Relaxed surfaces of Ca5Pb13In2 (P4/m)

Miller indices refer to the conventional cell with roughly a = 10.9 Å, c = 4.9 Å. A slab's termination, or an adsorbate's site, needn't be the most stable one. Unless it was free, the lattice is the bulk crystal's, which may come from another functional.

A (131) slab (20 Ca, 8 In and 52 Pb atoms), relaxed in r2SCAN:
80
Lattice="11.9649 0 0 -5.9321 17.2988 0 0 0 23.5905" pbc="T T F"
Pb 5.059 1.739 7.504
Pb 5.021 5.214 7.544
Pb 4.938 8.66 7.536
Pb 7.93 10.467 7.493
Pb -1.013 12.094 7.51
Pb 2.107 13.797 7.508
Pb -0.924 15.607 7.513
Pb 2.04 0.002 7.599
Pb 10.954 1.738 7.575
In 7.981 3.467 7.613
Pb -1.077 5.123 7.57
Pb 1.938 6.912 7.55
Ca 7.972 6.968 7.616
Ca -3.944 13.875 7.604
Pb 5.028 15.474 7.564
Ca 2.103 17.274 7.61
Ca 1.991 3.461 7.675
Pb -1.022 8.669 7.65
Ca 1.977 10.37 7.661
In 5.007 12.09 7.678
Pb 6.978 8.757 10.245
Pb 1.021 15.543 10.247
Pb 1.056 1.66 10.347
Pb 6.976 1.801 10.28
Pb 4.095 3.473 10.286
Pb 7.034 5.193 10.3
Pb 0.932 5.262 10.303
In -1.94 6.923 10.311
Pb 4.035 10.371 10.343
Pb 6.988 12.144 10.322
Pb 1 12.178 10.297
Pb -1.925 13.899 10.253
In -4.943 15.639 10.288
Pb 4.141 17.294 10.285
Pb 0.92 8.639 10.363
Ca 4.035 0.033 10.481
Ca 10.024 3.445 10.541
Ca 3.993 6.929 10.48
Ca -1.986 10.443 10.469
Ca 4.024 13.87 10.514
Ca 0.031 13.912 13.05
Ca 11.952 0.025 13.11
Ca 6.031 3.487 13.076
Ca 0.075 6.914 13.122
Ca 6.061 10.427 13.111
Pb 6.02 6.986 13.247
Pb -2.83 8.718 13.228
Pb -2.966 15.697 13.244
Pb 5.913 0.063 13.305
In 3.033 1.718 13.303
Pb 9.033 1.814 13.343
Pb 0.015 3.458 13.337
Pb 3.066 5.213 13.269
Pb 9.055 5.179 13.294
Pb 3.077 8.599 13.346
In 0.029 10.434 13.28
Pb -2.842 12.094 13.287
Pb 3.021 12.164 13.291
Pb 5.96 13.884 13.304
Pb 3.078 15.556 13.311
In 5.048 5.267 15.912
Ca 8.078 6.986 15.929
Pb -0.888 8.688 15.94
Ca -3.901 13.896 15.916
Pb 1.981 0.055 15.992
Ca 7.952 0.083 15.981
Pb 5.027 1.883 16.027
Ca 2.034 3.482 15.986
Ca 2.082 10.388 15.974
Pb 8.117 10.445 16.04
Pb 5.033 12.143 16.047
Pb -0.833 12.234 16.021
In 2.074 13.89 15.978
Pb -0.899 15.619 16.015
Pb 10.979 1.75 16.078
Pb 7.948 3.56 16.082
Pb -0.897 5.263 16.081
Pb 2.124 6.89 16.097
Pb 5.116 8.696 16.054
Pb 4.995 15.618 16.087

A (001) slab (15 Ca, 6 In and 39 Pb atoms), relaxed in r2SCAN with the first 20 atoms held:
60
Lattice="10.9132 0 0 0 10.9132 0 0 0 27.2829" pbc="T T F"
In 5.457 0 12.415
Pb 2.201 1.118 12.415
Pb 9.795 2.201 12.415
Pb 6.518 3.23 12.415
Pb 3.23 4.396 12.415
In 0 5.457 12.415
Pb 7.684 6.518 12.415
Pb 4.396 7.684 12.415
Pb 1.118 8.712 12.415
Pb 8.712 9.795 12.415
Ca 0 0 14.868
Pb 7.578 1.045 14.868
Ca 4.334 2.215 14.868
Pb 1.045 3.336 14.868
Ca 8.698 4.334 14.868
Pb 5.457 5.457 14.868
Ca 2.215 6.579 14.868
Pb 9.868 7.578 14.868
Ca 6.579 8.698 14.868
Pb 3.336 9.868 14.868
Pb 6.521 3.179 7.33
Pb 3.179 4.392 7.33
Pb 7.735 6.521 7.33
Pb 4.392 7.735 7.33
In 5.457 0 7.411
Pb 2.254 1.082 7.351
Pb 9.831 2.254 7.351
In 0 5.457 7.411
Pb 1.082 8.659 7.351
Pb 8.659 9.831 7.351
Pb 5.457 5.457 9.544
Pb 7.645 1.096 9.647
Pb 1.096 3.269 9.647
Pb 9.817 7.645 9.647
Pb 3.269 9.817 9.647
Ca 0 0 10.017
Ca 4.36 2.191 10.034
Ca 8.723 4.36 10.034
Ca 2.191 6.554 10.034
Ca 6.554 8.723 10.034
In 5.457 0 17.373
Pb 2.215 1.094 17.381
Pb 9.819 2.215 17.381
Pb 6.52 3.215 17.388
Pb 3.215 4.393 17.388
In 0 5.457 17.373
Pb 7.698 6.52 17.388
Pb 4.393 7.698 17.388
Pb 1.094 8.698 17.381
Pb 8.698 9.819 17.381
Ca 0 0 19.669
Pb 7.605 1.071 19.7
Ca 4.344 2.182 19.719
Pb 1.071 3.308 19.7
Ca 8.731 4.344 19.719
Pb 5.457 5.457 19.665
Ca 2.182 6.569 19.719
Pb 9.842 7.605 19.7
Ca 6.569 8.731 19.719
Pb 3.308 9.842 19.7

A (210) slab (15 Ca, 6 In and 39 Pb atoms), relaxed in r2SCAN with the first 20 atoms held:
60
Lattice="4.9051 0 0 0 24.4026 0 0 0 27.3397" pbc="T T F"
Pb 2.453 2.393 12.407
Ca 0 4.838 12.42
In 2.453 7.321 12.433
Ca 0 9.804 12.446
Ca 0 14.655 12.391
Pb 2.453 17.053 12.417
Ca 0 19.522 12.433
Pb 2.453 21.991 12.449
Pb 2.453 12.248 12.459
Ca 0 24.389 12.476
Pb 2.453 4.907 14.826
Pb 0 7.334 14.798
Pb 2.453 9.777 14.845
Pb 0 2.44 14.874
Pb 0 12.277 14.887
In 2.453 14.642 14.874
Pb 0 17.006 14.86
Pb 2.453 19.506 14.902
Pb 0 21.949 14.949
Pb 2.453 24.377 14.921
Ca 0 14.662 7.542
Pb 2.453 2.38 7.617
Pb 2.453 12.195 7.569
Ca 0 19.59 7.597
Pb 2.453 22.028 7.613
Ca 0 24.4 7.55
Ca 0 4.856 7.681
Pb 2.453 7.306 7.671
Ca 0 9.72 7.651
In 2.453 17.127 7.654
Pb 0 2.348 9.918
Pb 0 12.216 9.879
Pb 2.453 14.657 9.864
Pb 0 17.102 9.865
Pb 2.453 19.544 9.913
Pb 0 22.034 9.934
In 2.453 24.399 9.926
Pb 2.453 4.875 9.975
Pb 0 7.311 10.03
Pb 2.453 9.741 9.977
Ca 0 4.927 17.192
Ca 0 9.729 17.243
Ca 0 19.453 17.243
Ca 0 0.057 17.264
Ca 0 14.637 17.283
Pb 2.453 2.478 17.642
In 2.453 21.947 17.586
Pb 2.453 7.347 17.664
Pb 2.453 12.205 17.682
Pb 2.453 17.027 17.676
Pb 0 21.985 19.719
Pb 2.453 19.552 19.843
Pb 2.453 24.4 19.805
Pb 0 2.639 19.934
In 2.453 4.903 19.884
Pb 2.453 9.722 19.942
Pb 0 12.118 19.922
Pb 0 17.065 19.938
Pb 0 7.182 19.96
Pb 2.453 14.628 19.97

A (121) slab (15 Ca, 6 In and 39 Pb atoms), relaxed in r2SCAN with the first 22 atoms held:
60
Lattice="11.9649 0 0 4.0219 14.1125 0 0 0 25.3276" pbc="T T F"
Pb 7.035 7.385 10.898
Pb 12.944 7.349 10.97
Pb 4.007 9.084 11.264
Ca 9.986 9.096 11.256
Pb 6.986 10.818 11.588
Pb 12.983 10.732 11.651
Ca 4.013 12.438 11.989
Pb 9.984 12.488 11.954
In 3.016 0.036 12.305
Pb 8.999 0.036 12.305
Ca 6.042 1.746 12.621
Pb 12.036 1.695 12.656
Pb 3.068 3.366 13.022
Pb 9.037 3.452 12.959
Pb 6.047 5.099 13.346
Ca 12.033 5.087 13.354
Pb 9.075 6.835 13.64
Pb 3.02 6.799 13.712
Ca 6.033 8.51 14.035
In 12.015 8.51 14.035
Pb 2.99 10.186 14.429
Pb 9.046 10.221 14.358
Pb 10.946 4.713 7.704
Pb 13.73 6.235 7.918
Ca 7.999 6.371 8.052
Pb 11.015 7.862 8.185
Pb 5.024 8.092 8.236
Pb 7.832 9.718 8.491
Ca 13.942 9.635 8.634
In 5.037 11.259 8.835
Pb 11.086 11.462 8.935
Pb 13.999 13.012 9.159
Ca 8.056 12.984 9.263
Pb 7.046 0.575 9.419
Pb 1.101 0.527 9.567
Pb 3.995 2.179 9.889
Ca 10.028 2.221 9.9
Pb 13.023 3.877 10.071
Pb 7.075 3.946 10.218
Ca 4.029 5.618 10.573
In 10.024 5.634 10.628
Ca 11.959 11.948 14.552
Pb 5.888 11.852 14.818
Pb 14.946 13.554 15.262
Pb 9.063 13.799 15.271
Ca 2.004 1.099 15.355
Pb 7.952 1.11 15.606
In 4.976 2.983 15.722
Pb 11.118 2.865 15.836
Ca 8.055 4.506 15.976
Pb 2.075 4.422 16.148
Pb 10.972 6.209 16.381
Pb 5.14 6.338 16.548
Ca 14.002 7.822 16.708
Pb 8.085 7.825 16.77
Pb 11.21 9.705 17.073
Pb 4.898 9.699 17.166
Ca 8.115 11.175 17.236
In 13.959 11.27 17.325
Pb 11.106 12.914 17.737
